Relaxed structures from a DFT study of CoCp2 adsorbed on α-cristobalite SiO2(101) with 4.9 single silanols per nm²

They can include metastable forms and reference structures, such as a clean host or a free molecule. Learned potentials proposed many of the starting structures, and made any amorphous part.

A slab (C10CoH26O64Si32, net moment 1 μB), relaxed in r2SCAN+rVV10 with the first 40 atoms held:
133
Lattice="12.8567 0 0 -2.0524 12.6918 0 0 0 29" pbc="T T F"
H 7.08 2.814 5
H 3.353 5.987 5
H -0.375 9.16 5
H 8.755 12.333 5
H 1.73 0.184 5.474
H 10.859 3.357 5.474
H 7.132 6.53 5.474
H 3.405 9.703 5.474
O 5.86 1.102 6.332
O 2.133 4.275 6.332
O 11.262 7.448 6.332
O 7.535 10.621 6.332
Si 6.589 2.542 6.355
Si 2.862 5.715 6.355
Si -0.866 8.888 6.355
Si 8.264 12.061 6.355
Si 2.254 0.294 6.843
O 9.267 0.518 6.773
Si 11.383 3.467 6.843
O 5.539 3.691 6.773
Si 7.656 6.64 6.843
O 1.812 6.864 6.773
Si 3.929 9.813 6.843
O 10.941 10.037 6.773
O 0 2.816 6.898
O 9.129 5.989 6.898
O 5.402 9.162 6.898
O 1.675 12.335 6.898
Si 5.232 0.017 7.345
O 2.383 1.84 7.29
Si 1.505 3.19 7.345
O 11.512 5.013 7.29
Si 10.634 6.363 7.345
O 7.785 8.186 7.29
Si 6.907 9.536 7.345
O 4.058 11.358 7.29
O 7.806 2.577 7.414
O 4.078 5.75 7.414
O 0.351 8.923 7.414
O 9.48 12.096 7.414
Si 10.778 11.242 7.839
Si 9.107 1.718 7.851
O 10.407 2.677 7.862
Si 5.377 4.891 7.855
O 6.68 5.845 7.864
Si 1.65 8.065 7.853
O 2.953 9.019 7.865
O -0.772 12.19 7.865
O 5.267 0.628 8.837
O 1.553 3.839 8.818
O 10.639 6.989 8.837
O 6.928 10.163 8.832
O 8.936 1.122 9.34
O 10.544 10.67 9.325
O 5.175 4.321 9.354
O 1.446 7.505 9.358
O 0.11 2.143 10.197
O 5.476 8.484 10.235
Si 4.639 0.385 10.3
Si 0.885 3.563 10.252
O 9.199 5.347 10.292
Si 9.996 6.754 10.299
Si 6.266 9.9 10.278
O 1.786 11.667 10.3
O 3.614 1.593 10.621
O -0.149 4.754 10.591
O 5.25 11.104 10.634
O 9.012 7.974 10.674
Si 11.073 10.876 10.833
Si 9.425 1.34 10.869
Si 5.669 4.507 10.887
Si 1.929 7.678 10.893
O -0.329 10.196 10.989
O 10.905 0.734 11.11
O 7.136 3.877 11.095
O 3.405 7.072 11.106
O 9.54 2.91 11.22
O -1.608 12.433 11.23
Si 12.451 1.111 11.342
O 5.784 6.07 11.283
O 2.021 9.232 11.338
O 5.8 0.402 11.421
O 2.036 3.573 11.388
Si 8.674 4.264 11.385
O 11.18 6.744 11.407
Si 4.95 7.447 11.368
O 7.412 9.889 11.415
Si 1.186 10.616 11.371
Si -0.367 5.862 11.749
O 8.385 0.563 11.823
Si 3.362 2.719 11.755
O 4.622 3.727 11.845
O 0.901 6.864 11.844
Si 8.778 9.121 11.8
O 10.024 10.151 11.814
Si 5.077 12.235 11.79
O -0.171 1.809 12.801
O 5.113 8.145 12.833
O 1.296 11.35 12.818
O 8.819 4.858 12.885
H -0.781 8.736 12.988
H 0.744 1.791 13.12
O 3.002 1.997 13.172
H -0.43 4.186 13.231
H 9.711 4.986 13.223
O -0.669 5.119 13.168
O 4.907 11.554 13.245
H 3.407 1.136 13.331
H 5.972 8.065 13.264
O 8.527 8.505 13.275
H 4.875 10.593 13.29
H 1.088 10.825 13.607
H 9.289 8.312 13.834
H 2.57 8.821 13.796
C -1.028 8.929 14.02
H -1.078 11.171 14.127
C -1.182 10.216 14.619
H 11.538 6.857 14.834
C 2.277 8.862 14.835
C 11.488 7.924 14.991
H 1.905 6.701 15.303
H 2.503 11.032 15.34
Co 0.338 9.065 15.546
C 1.954 7.722 15.648
C 2.251 10.028 15.648
C -1.454 10.003 15.989
C 11.262 8.587 16.212
H -1.58 10.77 16.738
C 1.64 8.194 16.933
C 1.77 9.628 16.92
H 11.051 8.12 17.162
H 1.308 7.601 17.771
H 1.583 10.28 17.76

A slab (C10CoH26O64Si32, net moment 1 μB), relaxed in r2SCAN+rVV10 with the first 40 atoms held:
133
Lattice="12.8567 0 0 -2.0524 12.6918 0 0 0 29" pbc="T T F"
H 7.08 2.814 5
H 3.353 5.987 5
H -0.375 9.16 5
H 8.755 12.333 5
H 1.73 0.184 5.474
H 10.859 3.357 5.474
H 7.132 6.53 5.474
H 3.405 9.703 5.474
O 5.86 1.102 6.332
O 2.133 4.275 6.332
O 11.262 7.448 6.332
O 7.535 10.621 6.332
Si 6.589 2.542 6.355
Si 2.862 5.715 6.355
Si -0.866 8.888 6.355
Si 8.264 12.061 6.355
Si 2.254 0.294 6.843
O 9.267 0.518 6.773
Si 11.383 3.467 6.843
O 5.539 3.691 6.773
Si 7.656 6.64 6.843
O 1.812 6.864 6.773
Si 3.929 9.813 6.843
O 10.941 10.037 6.773
O 0 2.816 6.898
O 9.129 5.989 6.898
O 5.402 9.162 6.898
O 1.675 12.335 6.898
Si 5.232 0.017 7.345
O 2.383 1.84 7.29
Si 1.505 3.19 7.345
O 11.512 5.013 7.29
Si 10.634 6.363 7.345
O 7.785 8.186 7.29
Si 6.907 9.536 7.345
O 4.058 11.358 7.29
O 7.806 2.577 7.414
O 4.078 5.75 7.414
O 0.351 8.923 7.414
O 9.48 12.096 7.414
Si 9.103 1.723 7.838
Si 5.38 4.891 7.849
O 10.41 2.671 7.866
O 6.679 5.85 7.862
Si 1.651 8.064 7.856
O 2.953 9.02 7.863
Si 10.778 11.238 7.856
O -0.774 12.191 7.865
O 5.248 0.643 8.833
O 1.537 3.799 8.839
O 10.683 7.016 8.817
O 6.911 10.17 8.833
O 8.862 1.152 9.324
O 5.212 4.287 9.335
O 1.467 7.489 9.356
O 10.57 10.684 9.361
O 9.252 5.31 10.192
Si 4.588 0.394 10.282
O 0.141 2.135 10.324
Si 0.92 3.555 10.307
Si 10.018 6.733 10.251
O 5.46 8.53 10.275
Si 6.263 9.932 10.291
O 1.746 11.67 10.256
O 3.582 1.605 10.635
O -0.111 4.759 10.629
O 8.973 7.914 10.592
O 5.282 11.152 10.672
Si 9.412 1.356 10.825
Si 5.712 4.518 10.858
Si 1.951 7.685 10.892
Si 11.056 10.846 10.899
O 10.866 0.677 10.957
O 7.189 3.907 11.102
O 3.42 7.064 11.129
O -0.326 10.232 11.093
O 9.583 2.911 11.228
O 5.831 6.091 11.187
Si 8.735 4.281 11.338
O 2.059 9.25 11.277
O 5.745 0.387 11.409
Si 12.371 1.087 11.384
O 2.086 3.588 11.423
O 11.17 6.747 11.385
Si 4.966 7.441 11.378
O 7.449 9.916 11.397
Si 1.212 10.62 11.375
O -1.707 12.392 11.361
Si 8.753 9.027 11.745
O 8.366 0.626 11.814
Si 3.421 2.739 11.792
O 4.675 3.757 11.827
Si -0.361 5.893 11.756
O 0.899 6.901 11.843
O 10.029 10.017 11.841
Si 5.054 12.305 11.79
O 12.468 1.826 12.83
O 8.967 4.977 12.798
O 5.187 8.028 12.875
O 1.349 11.296 12.851
H 8.034 11.738 12.979
H 9.879 4.948 13.122
O -0.724 5.183 13.178
H 8.714 7.37 13.243
H 6.105 8.069 13.172
O 8.426 8.288 13.163
H 2.229 11.31 13.245
H 2.955 1.174 13.309
O 3.31 2.066 13.256
O 4.81 11.704 13.275
H -0.311 4.33 13.354
H 12.111 1.349 13.59
H 5.573 11.526 13.84
C 8.376 12.172 13.904
H 9.005 1.158 14.267
H 10.091 10.842 14.455
C 9.864 0.586 14.58
C 9.476 11.696 14.698
H 5.8 9.654 14.844
C 6.251 10.087 15.725
C 10.64 0.811 15.775
Co 7.749 11.602 15.813
C 9.66 12.579 15.801
H 8.084 8.835 16.008
H 4.917 11.799 16.212
C 7.462 9.645 16.357
C 5.784 11.201 16.447
H 10.445 1.578 16.508
H 10.402 12.482 16.576
C 7.662 10.405 17.547
C 6.671 11.413 17.564
H 8.479 10.298 18.241
H 6.572 12.198 18.299

A slab (C10CoH26O64Si32, net moment 1 μB), relaxed in r2SCAN+rVV10 with the first 40 atoms held:
133
Lattice="12.8567 0 0 -2.0524 12.6918 0 0 0 29" pbc="T T F"
H 7.08 2.814 5
H 3.353 5.987 5
H -0.375 9.16 5
H 8.755 12.333 5
H 1.73 0.184 5.474
H 10.859 3.357 5.474
H 7.132 6.53 5.474
H 3.405 9.703 5.474
O 5.86 1.102 6.332
O 2.133 4.275 6.332
O 11.262 7.448 6.332
O 7.535 10.621 6.332
Si 6.589 2.542 6.355
Si 2.862 5.715 6.355
Si -0.866 8.888 6.355
Si 8.264 12.061 6.355
Si 2.254 0.294 6.843
O 9.267 0.518 6.773
Si 11.383 3.467 6.843
O 5.539 3.691 6.773
Si 7.656 6.64 6.843
O 1.812 6.864 6.773
Si 3.929 9.813 6.843
O 10.941 10.037 6.773
O 0 2.816 6.898
O 9.129 5.989 6.898
O 5.402 9.162 6.898
O 1.675 12.335 6.898
Si 5.232 0.017 7.345
O 2.383 1.84 7.29
Si 1.505 3.19 7.345
O 11.512 5.013 7.29
Si 10.634 6.363 7.345
O 7.785 8.186 7.29
Si 6.907 9.536 7.345
O 4.058 11.358 7.29
O 7.806 2.577 7.414
O 4.078 5.75 7.414
O 0.351 8.923 7.414
O 9.48 12.096 7.414
Si 9.102 1.72 7.847
O 10.409 2.669 7.867
Si 5.38 4.893 7.852
O 6.681 5.85 7.863
Si 1.65 8.064 7.854
O 2.953 9.02 7.863
Si 10.778 11.239 7.855
O -0.773 12.19 7.865
O 5.236 0.643 8.834
O 1.538 3.806 8.834
O 10.669 7.003 8.823
O 6.943 10.18 8.822
O 8.86 1.151 9.338
O 5.208 4.328 9.354
O 1.463 7.489 9.354
O 10.565 10.681 9.357
O 9.269 5.277 10.217
O 5.476 8.497 10.2
Si 4.588 0.407 10.292
O 0.127 2.123 10.28
Si 0.898 3.547 10.29
Si 10.014 6.714 10.262
Si 6.266 9.909 10.253
O 1.747 11.684 10.288
O 3.59 1.624 10.647
O -0.132 4.751 10.613
O 8.957 7.886 10.609
O 5.246 11.106 10.603
Si 9.383 1.319 10.857
Si 5.697 4.543 10.884
Si 1.938 7.691 10.891
Si 11.044 10.847 10.896
O 10.854 0.68 10.993
O 7.169 3.931 11.126
O 3.417 7.091 11.128
O -0.338 10.23 11.094
O 9.521 2.869 11.29
O 5.814 6.11 11.264
O 2.042 9.255 11.278
O -1.715 12.395 11.347
O 5.769 0.405 11.399
Si 12.37 1.095 11.373
O 2.055 3.581 11.416
Si 8.722 4.268 11.37
O 11.171 6.746 11.391
Si 4.962 7.476 11.356
O 7.426 9.9 11.385
Si 1.194 10.626 11.392
Si 8.737 9.02 11.742
O 8.357 0.527 11.828
Si 3.401 2.758 11.799
O 4.653 3.776 11.839
Si -0.364 5.881 11.751
O 0.9 6.885 11.836
O 10.012 10.009 11.825
Si 5.027 12.226 11.754
O 12.528 1.881 12.789
O 8.959 4.975 12.823
O 5.192 8.197 12.806
O 1.306 11.271 12.878
H 9.871 4.946 13.147
H 6.095 8.128 13.149
H 8.114 11.644 13.099
O -0.713 5.156 13.168
O 8.389 8.309 13.168
H 4.945 10.557 13.236
H 2.188 11.454 13.219
O 4.744 11.5 13.182
O 3.298 2.11 13.275
H -0.33 4.281 13.306
H 8.711 7.408 13.293
H 2.64 1.423 13.411
H 12.106 1.504 13.576
C 8.593 12.146 13.924
H 9.264 1.19 14.271
H 10.356 10.87 14.384
C 10.158 0.657 14.556
C 9.767 11.748 14.594
H 6.382 9.721 15.127
C 11.079 1.038 15.57
C 9.995 12.685 15.659
Co 8.143 11.816 15.918
C 6.744 10.25 15.995
H 5.359 12.008 16.114
H 10.984 1.881 16.237
H 10.806 12.637 16.37
C 6.208 11.48 16.519
H 8.526 9.069 16.595
C 7.867 9.906 16.763
C 6.957 11.845 17.668
C 8.034 10.925 17.767
H 8.853 0.025 18.283
H 8.824 10.952 18.503

A slab (C10CoH26O64Si32, net moment 1 μB), relaxed in r2SCAN+rVV10 with the first 40 atoms held:
133
Lattice="12.8567 0 0 -2.0524 12.6918 0 0 0 29" pbc="T T F"
H 7.08 2.814 5
H 3.353 5.987 5
H -0.375 9.16 5
H 8.755 12.333 5
H 1.73 0.184 5.474
H 10.859 3.357 5.474
H 7.132 6.53 5.474
H 3.405 9.703 5.474
O 5.86 1.102 6.332
O 2.133 4.275 6.332
O 11.262 7.448 6.332
O 7.535 10.621 6.332
Si 6.589 2.542 6.355
Si 2.862 5.715 6.355
Si -0.866 8.888 6.355
Si 8.264 12.061 6.355
Si 2.254 0.294 6.843
O 9.267 0.518 6.773
Si 11.383 3.467 6.843
O 5.539 3.691 6.773
Si 7.656 6.64 6.843
O 1.812 6.864 6.773
Si 3.929 9.813 6.843
O 10.941 10.037 6.773
O 0 2.816 6.898
O 9.129 5.989 6.898
O 5.402 9.162 6.898
O 1.675 12.335 6.898
Si 5.232 0.017 7.345
O 2.383 1.84 7.29
Si 1.505 3.19 7.345
O 11.512 5.013 7.29
Si 10.634 6.363 7.345
O 7.785 8.186 7.29
Si 6.907 9.536 7.345
O 4.058 11.358 7.29
O 7.806 2.577 7.414
O 4.078 5.75 7.414
O 0.351 8.923 7.414
O 9.48 12.096 7.414
Si 10.776 11.239 7.847
Si 9.107 1.72 7.852
O 10.409 2.676 7.863
Si 5.378 4.891 7.855
O 6.68 5.847 7.863
Si 1.649 8.066 7.855
O 2.954 9.017 7.865
O -0.773 12.188 7.866
O 5.267 0.632 8.835
O 1.54 3.83 8.824
O 10.669 7.007 8.822
O 6.913 10.162 8.833
O 10.531 10.67 9.337
O 8.935 1.154 9.354
O 5.189 4.318 9.354
O 1.437 7.51 9.358
O 0.137 2.104 10.218
O 9.202 5.324 10.2
Si 4.626 0.373 10.29
Si 0.884 3.541 10.263
Si 9.992 6.735 10.253
O 5.475 8.508 10.282
Si 6.263 9.924 10.29
O 1.799 11.642 10.277
O 3.596 1.578 10.611
O -0.171 4.714 10.609
O 8.973 7.932 10.604
O 5.263 11.139 10.645
Si 9.423 1.369 10.885
Si 5.664 4.518 10.892
Si 1.914 7.678 10.897
Si 11.055 10.837 10.856
O -0.33 10.198 10.986
O 10.895 0.757 11.127
O 7.143 3.918 11.128
O 3.388 7.064 11.098
O 9.539 2.936 11.264
O 5.766 6.082 11.281
O -1.662 12.387 11.289
O 5.781 0.403 11.418
Si 12.448 1.095 11.371
O 2.042 3.572 11.391
Si 8.688 4.302 11.356
O 11.152 6.727 11.385
Si 4.923 7.455 11.391
O 2.01 9.226 11.351
O 7.442 9.922 11.399
Si 1.183 10.616 11.371
Si -0.393 5.848 11.742
O 8.377 0.603 11.838
Si 3.363 2.705 11.751
O 4.626 3.712 11.837
O 0.881 6.838 11.825
Si 8.754 9.052 11.755
O 10.03 10.046 11.828
Si 5.076 12.273 11.798
O -0.171 1.8 12.824
O 8.919 5.024 12.805
O 1.332 11.41 12.784
O 5.042 8.108 12.874
H 0.741 1.77 13.149
H 9.821 4.952 13.15
H -1.019 8.474 13.096
O 3.014 1.978 13.167
O -0.74 5.136 13.168
H 8.677 7.384 13.238
H 5.929 8.272 13.216
O 8.471 8.325 13.183
H 3.391 1.099 13.298
H -0.419 4.234 13.292
O 4.977 11.619 13.272
H 4.368 10.886 13.392
H 0.923 11.027 13.574
C -0.539 8.982 13.917
H 1.256 7.738 14.346
H 10.905 10.685 14.297
C 0.652 8.603 14.569
C -1.042 10.169 14.566
H 10.168 6.508 15.136
C 0.877 9.54 15.636
C -0.114 10.564 15.568
Co -0.951 8.627 15.916
C 10.539 7.032 16.003
H 9.124 8.763 16.175
H -0.216 11.4 16.24
H 1.699 9.504 16.335
H -0.5 5.881 16.547
C 9.992 8.246 16.554
C 11.685 6.702 16.742
C 10.758 8.611 17.692
C -1.002 7.711 17.755
H 10.599 9.471 18.321
H -0.196 7.745 18.474
